Relaxed point defects in Th3Ir3O11 (Pn-3)

Each is one defect in a periodic cell, named by the atoms that it adds and removes. Nearby atoms may have rearranged, and its site needn't be the most stable one. Unless it was free, the lattice is the bulk crystal's, which may come from another functional.

One O vacancy (Ir12O43Th12, net moment 3.9 μB), relaxed in r2SCAN:
67
Lattice="9.3525 0 0 0 9.3525 0 0 0 9.3525" pbc="T T T"
Th 4.698 4.637 0.014
O 0.687 6.993 0.325
O 3.974 7.044 0.325
O 6.95 0.316 0.709
O 7.022 4.346 0.732
O 7.03 7.007 0.872
Th 3.596 1 0.956
Ir 6.93 2.325 0.997
Th 1.044 3.654 1.016
O 1.36 1.382 1.379
O 3.369 3.271 1.422
O 8.449 2.338 2.338
O 9.029 5.37 2.293
O 2.335 5.56 2.334
Ir 7.017 5.569 2.344
Ir 0.871 7.014 2.338
Ir 3.8 7.014 2.338
O 2.335 8.469 2.342
Ir 7.017 8.46 2.332
O 5.004 8.652 2.289
O 5.004 5.377 2.387
O 9.029 8.659 2.383
O 3.369 1.405 3.254
O 1.36 3.294 3.297
Th 1.044 1.022 3.66
Ir 6.93 2.351 3.679
Th 3.596 3.676 3.72
O 7.03 7.022 3.804
O 7.022 0.33 3.944
O 6.95 4.361 3.967
O 0.687 7.035 4.352
O 3.974 6.984 4.352
Th 4.698 0.039 4.662
Th 9.298 4.64 4.687
O 8.675 2.273 5.005
O 5.323 2.421 4.96
O 2.339 5.007 5.377
O 2.297 9.036 5.358
O 2.338 2.338 5.545
Ir 2.328 7.021 5.548
Th 5.684 5.707 5.709
Th 8.318 8.321 5.69
O 7.961 6.049 6.059
O 6.047 7.98 6.051
O 0.306 0.683 6.974
Ir 2.328 0.873 7.009
O 7.011 0.887 7.008
Ir 5.544 2.338 7.014
Ir 8.463 2.338 7.014
Ir 2.328 3.804 7.019
O 7.011 3.789 7.021
O 4.347 3.994 6.978
O 0.882 7.014 7.014
O 3.775 7.014 7.014
O 4.347 0.683 7.05
O 0.306 3.993 7.055
O 6.047 6.049 7.978
O 7.961 7.979 7.97
Th 8.318 5.708 8.338
Th 5.684 8.321 8.319
O 2.338 2.339 8.483
Ir 2.328 7.008 8.48
O 2.297 4.993 8.671
O 2.339 9.022 8.652
O 8.675 2.403 9.024
O 5.323 2.255 9.068
Th 9.298 0.036 9.342
